Relaxed structures: amorphous Co73B20Cr7

A learned potential made each cell by melting and quenching, and DFT then relaxed it at 0 K.

A cell of the glass, with its volume free (B20Co72Cr7), relaxed in r2SCAN:
99
Lattice="9.9285 0 0 0 9.9285 0 0 0 9.9285" pbc="T T T"
B 4.671 9.201 0.097
Co 5.003 2.551 0.181
B 3.507 3.93 0.195
Co 7.566 5.959 0.238
Co 6.564 8.218 0.225
Co 7.476 2.131 0.518
Co 1.505 6.834 0.503
Co 4.286 7.287 0.528
Co 5.337 4.962 0.637
Co 0.511 9.089 0.634
Co 8.164 9.838 0.595
Co 9.866 1.677 0.665
Co 1.384 4.245 0.702
B 4.206 0.813 0.884
B 7.136 4.075 0.926
Co 2.53 2.051 0.985
B 3.236 5.5 1.102
Co 2.848 9.22 1.239
Co 8.731 7.518 1.515
Co 6.023 0.514 1.65
B 6.277 6.968 1.752
Co 9.722 5.533 2.02
B 0.771 2.662 2.24
Co 8.795 3.379 2.165
Co 3.79 3.723 2.208
B 3.07 7.417 2.277
B 9.386 9.385 2.307
Cr 6.119 2.949 2.423
Co 1.187 0.678 2.594
Co 7.281 5.355 2.647
Co 4.661 5.998 2.585
Co 4.917 8.514 2.625
Co 1.049 7.952 2.703
Co 8.205 1.124 2.832
Co 2.145 5.646 2.759
Co 7.366 8.761 2.794
Co 3.805 1.093 2.85
Co 2.002 3.233 3.688
B 0.635 6.274 3.876
Co 2.808 9.053 3.924
Co 6.046 0.757 3.992
B 3.506 4.74 3.956
Co 6.278 7.052 4.045
Co 8.746 7.078 4.09
Co 9.703 4.48 4.152
Co 9.813 2.201 4.255
Co 7.579 3.169 4.298
Co 5.587 4.723 4.306
Co 4.576 2.613 4.443
Cr 9.687 9.542 4.425
Co 3.687 6.84 4.488
B 4.179 0.65 4.947
Cr 2.067 1.223 5.007
Co 1.205 7.69 5.115
Co 1.944 5.362 5.234
Co 7.286 8.989 5.22
Co 7.572 5.265 5.324
Co 4.95 8.653 5.299
Co 7.854 1.282 5.519
Co 3.992 4.412 5.884
Co 9.741 5.847 6.066
B 2.955 7.97 6.139
Co 6.21 3.205 6.313
Co 1.322 3.349 6.278
Co 6.56 7.082 6.431
Co 9.877 1.206 6.495
Co 5.727 0.732 6.595
Co 8.848 3.593 6.589
Co 9.121 8.015 6.598
Co 3.393 9.843 6.62
Co 3.834 2.255 6.673
B 5.987 5.131 6.828
Co 1.261 9.282 6.849
Co 4.086 6.478 6.882
B 1.965 1.504 7.186
B 2.522 4.857 7.242
Co 1.59 6.882 7.408
Co 7.462 9.284 7.662
Co 8.115 5.623 7.766
Cr 7.768 1.84 8
Cr 5.182 8.562 7.965
B 5.564 2.245 8.066
Co 4.572 4.098 8.119
Co 0.652 4.932 8.195
Co 0.275 2.5 8.393
B 7.254 7.415 8.381
Co 9.428 0.009 8.496
Co 2.477 3.126 8.562
Co 5.677 6.218 8.604
Cr 3.821 0.847 8.695
Co 6.778 3.936 8.748
Co 2.941 8.288 8.724
B 0.94 8.446 8.665
Co 3.132 5.68 9.033
Co 9.17 7.489 9.049
Cr 1.691 0.589 9.093
Co 6.142 0.577 9.21
Co 8.93 3.929 9.734
B 9.713 5.783 9.896

A cell of the glass, with its volume free (B20Co74Cr7), relaxed in r2SCAN:
101
Lattice="9.9936 0 0 0 9.9936 0 0 0 9.9936" pbc="T T T"
Co 1.924 1.458 0.056
Co 6.069 6.308 0.131
Co 5.371 8.551 0.059
Co 1.681 8.892 0.189
Co 7.564 4.193 0.586
B 3.971 1.69 0.828
B 3.58 8.634 0.758
Cr 7.896 9.17 0.773
Cr 7.779 1.68 0.856
Co 9.79 4.887 0.929
Co 8.198 6.592 0.922
Co 4.307 5.054 1.117
Co 5.6 0.551 1.213
Co 0.129 2.491 1.194
Co 5.472 2.92 1.275
B 4.575 7.125 1.416
Co 0.326 7.409 1.367
B 0.009 9.712 1.407
Co 2.017 5.607 1.612
Co 3.02 0.244 1.811
Cr 2.685 3.073 1.877
B 1.221 1.143 2.167
Co 6.518 5.037 2.34
Co 2.62 7.779 2.317
Co 6.567 7.406 2.413
Co 8.799 3.636 2.666
Co 4.858 8.843 2.708
B 0.658 4.534 2.764
Co 8.847 8.407 2.889
Co 9.138 1.044 2.97
Co 6.846 2.334 3.049
Co 1.016 9.316 3.139
Co 6.958 9.953 3.148
Co 4.542 1.467 3.211
Co 4.597 4.016 3.247
Co 4.236 6.332 3.261
Co 8.545 6.026 3.399
B 2.503 1.222 3.514
Co 0.991 2.608 3.649
Co 0.872 6.682 3.623
Co 2.343 4.812 3.911
B 3.095 2.851 4.077
Co 3.162 9.279 4.232
B 9.052 2.6 4.377
Co 7.534 4.042 4.538
Cr 6.203 5.934 4.548
B 2.779 7.001 4.566
B 9.362 7.525 4.709
Co 9.981 4.441 4.823
Co 7.311 8.032 4.762
Co 5.533 0.018 4.992
Cr 5.477 2.97 5.041
Co 9.189 9.672 5.011
Co 4.774 7.822 5.117
Co 1.446 0.656 5.202
Co 7.642 1.452 5.182
Co 3.626 1.47 5.507
Co 1.252 8.302 5.451
Co 4.004 5.253 5.586
Co 2.121 3.509 5.853
Co 8.483 5.898 5.927
Co 1.415 6.023 5.99
Co 0.045 2.153 6.08
Co 6.25 4.66 6.627
Co 7.275 9.443 6.667
Cr 8.144 3.476 6.773
Co 6.277 6.98 6.8
Co 9.079 7.92 6.764
Co 2.899 9.529 6.788
Co 6.021 1.509 6.909
Co 3.635 7.083 7.028
Co 4.253 3.222 7.089
Co 0.347 9.961 7.266
Co 0.332 4.286 7.373
B 4.167 1.143 7.455
Co 5.121 9.133 7.482
Co 8.323 1.339 7.649
Co 2.212 1.805 7.588
B 0.043 6.323 7.594
Co 2.649 4.949 7.775
Co 1.527 7.784 7.831
B 0.298 2.047 8.141
Co 4.888 5.254 8.296
Cr 8.221 5.513 8.501
B 5.087 7.28 8.495
B 8.441 9.468 8.451
B 1.877 9.92 8.549
Co 6.538 2.997 8.666
Co 7.18 7.896 8.687
B 3.392 8.52 8.651
Co 6.547 0.4 8.986
Co 9.579 7.973 9.141
Co 8.968 3.076 9.178
Co 3.85 0.375 9.268
Co 3.822 3.127 9.391
Co 1.317 3.604 9.4
Co 1.033 6.058 9.38
Co 9.73 0.562 9.588
Co 3.368 6.848 9.716
B 5.68 4.321 9.867
B 2.815 4.858 9.851

A cell of the glass, with its volume free (B20Co72Cr7), relaxed in r2SCAN:
99
Lattice="9.9455 0 0 0 9.9455 0 0 0 9.9455" pbc="T T T"
Co 0.405 7.309 0.219
Co 2.133 8.773 0.297
Co 7.21 2.195 0.41
B 4.707 6.495 0.439
Co 6.731 7.392 0.64
Co 4.432 8.631 0.569
B 9.094 5.736 0.982
Co 1.332 1.992 1.14
Co 9.4 3.371 1.137
Co 7.404 4.596 1.11
Co 0.147 9.647 1.08
Co 2.731 6.447 1.346
Co 5.067 4.808 1.437
Co 7.692 0.042 1.504
Co 5.337 1.068 1.617
Co 3.573 2.74 1.642
B 5.996 3.049 1.754
B 0.697 6.17 1.846
B 5.992 9.009 1.75
Co 2.853 0.273 1.88
B 9.251 1.463 1.868
Co 8.801 7.637 1.935
Co 1.749 4.182 2.091
Co 4.99 7.125 2.341
B 3.246 8.207 2.286
Co 1.297 8.147 2.624
Co 7.727 2.412 2.881
Co 9.257 5.046 2.906
Co 7.082 6.039 3.041
B 6.668 4.116 3.1
Co 4.663 9.342 3.244
Cr 1.019 0.716 3.262
B 3.897 1.281 3.253
Cr 3.859 5.087 3.312
Co 6.954 8.338 3.39
Co 0.136 2.851 3.454
Co 8.846 9.838 3.508
Co 5.206 2.803 3.565
Cr 1.481 5.897 3.826
Co 6.546 0.713 3.987
Co 2.759 2.95 4.039
B 5.52 6.809 4.256
Co 3.505 7.331 4.264
Co 9.377 7.527 4.285
Co 2.684 9.605 4.495
B 1.582 7.889 4.665
Co 8.133 4.208 4.85
Co 5.778 4.792 4.92
B 9.473 5.704 5.069
Co 4.344 1.182 5.216
Co 1.333 1.605 5.342
Co 7.337 6.743 5.312
Cr 8.808 1.642 5.432
Co 0.842 4.007 5.351
Co 5.439 8.691 5.363
B 4.444 3.268 5.492
Co 0.456 9.261 5.534
Co 3.22 5.044 5.612
Co 7.802 9.13 5.6
Co 6.445 2.611 5.798
B 6.118 0.584 6.051
Co 1.192 6.617 6.178
Co 5.108 6.579 6.29
Co 2.717 2.859 6.56
Co 3.136 7.943 6.576
B 8.239 3.313 6.771
Co 8.996 7.424 6.876
Co 2.747 0.348 6.98
B 0.793 0.733 6.99
Co 9.46 5 7.017
Co 7.103 5.239 7.055
Co 4.778 4.315 7.332
Co 0.213 2.629 7.427
B 3.519 5.968 7.447
Cr 4.745 1.883 7.507
Co 9.041 9.922 7.528
Co 1.866 4.729 7.605
Co 4.942 9.45 7.569
Co 7.093 0.948 7.733
Co 6.846 7.93 7.702
Cr 0.982 8.575 7.966
Co 6.719 3.153 8.2
B 0.45 6.409 8.192
B 3.161 8.892 8.484
Co 4.714 7.257 8.561
Co 2.359 6.853 8.782
Co 1.325 0.824 8.935
Co 2.646 2.85 8.948
Co 8.652 3.897 8.946
Co 8.415 6.326 9.061
Co 6.135 5.374 9.16
B 0.57 2.845 9.369
Co 8.486 8.763 9.407
Co 9.086 1.302 9.547
Co 3.66 4.955 9.453
Co 6.235 9.781 9.542
Co 3.68 0.802 9.579
Co 5.032 2.984 9.743
Cr 0.954 4.955 9.821

A cell of the glass, with its volume free (B20Co74Cr7), relaxed in r2SCAN:
101
Lattice="9.9964 0 0 0 9.9964 0 0 0 9.9964" pbc="T T T"
Co 9.697 3.772 0.08
Cr 9.311 6.245 0.248
B 1.655 6.929 0.525
Co 6.934 6.896 0.503
Co 5.601 4.694 0.619
Co 7.544 3.209 0.703
Cr 4.575 6.859 0.845
B 9.575 9.963 0.802
B 5.446 2.691 0.997
Co 1.747 2.938 1.033
Co 2.821 8.6 1.081
Co 3.079 5.154 1.295
Co 1.447 0.438 1.48
Co 3.795 1.136 1.475
Co 7.844 9.022 1.524
Co 5.303 9.212 1.492
Co 0.345 8.135 1.644
Co 6.603 1.182 1.797
Cr 9.392 1.968 1.792
Co 0.82 5.329 1.772
B 6.82 5.463 2.136
Co 3.976 3.299 2.285
B 4.199 7.809 2.648
B 0.664 3.524 2.685
Co 6.249 3.563 2.729
Co 8.561 6.707 2.703
Co 2.28 7.061 2.837
Cr 6.294 7.433 2.788
Cr 8.569 4.245 2.896
Co 9.542 0.05 3.064
Co 4.485 5.636 3.237
B 1.394 9.178 3.195
Co 3.384 9.57 3.247
Co 1.982 1.799 3.254
B 8.121 8.654 3.486
Co 4.782 1.523 3.561
Co 2.382 4.225 3.6
Co 7.716 1.694 3.705
Co 6.299 9.717 3.799
Co 0.417 5.445 4.007
Co 0.073 7.934 4.232
Co 9.917 2.603 4.314
Co 6.816 5.404 4.322
B 7.21 3.409 4.642
Co 4.661 7.734 4.606
Co 5.014 3.663 4.754
B 8.659 6.266 4.753
Co 2.548 6.26 5.036
Co 7.04 7.741 5.037
Co 0.823 0.57 5.1
Co 2.276 8.634 5.074
Co 8.418 9.796 5.233
Co 3.026 2.355 5.424
B 3.366 4.495 5.444
Co 4.454 9.88 5.502
Co 5.943 1.668 5.579
Co 8.865 4.356 5.637
Co 1.348 4.155 5.787
Co 4.929 5.829 5.944
B 8.878 7.709 5.874
B 6.438 9.505 5.913
B 2.663 0.448 5.972
Co 8.166 2.057 6.016
Co 0.282 6.358 6.202
B 3.629 7.445 6.348
Co 6.627 4.006 6.593
Co 7.61 6.127 6.658
B 1.942 7.368 6.797
Co 0.373 8.787 6.753
Co 0.179 2.61 6.859
Co 5.374 8.165 7.109
Co 4.186 3.809 7.236
Co 7.808 8.579 7.247
Co 2.533 5.438 7.316
Co 2.906 9.036 7.4
Co 1.465 0.882 7.476
Cr 4.144 1.37 7.528
Co 6.703 0.754 7.625
Co 9.104 0.551 7.663
Co 9.811 4.81 7.915
B 8.842 6.811 8.136
Co 2 3.14 8.213
Co 8.337 2.828 8.294
Co 5.438 5.74 8.26
B 7.059 7.135 8.442
Co 0.836 7.042 8.473
Cr 5.971 3.155 8.685
Co 7.607 5.026 8.907
Co 3.242 7.077 8.899
B 5.378 7.553 9.032
B 3.807 5.028 9.176
Co 8.956 8.574 9.347
Co 6.604 9.078 9.342
Co 4.188 9.213 9.301
Co 1.223 9.134 9.364
Co 2.68 1.005 9.477
Co 0.311 1.543 9.464
Co 1.703 5.08 9.497
Co 5.404 1.111 9.721
Co 7.96 0.974 9.804
Co 3.798 3.119 9.784
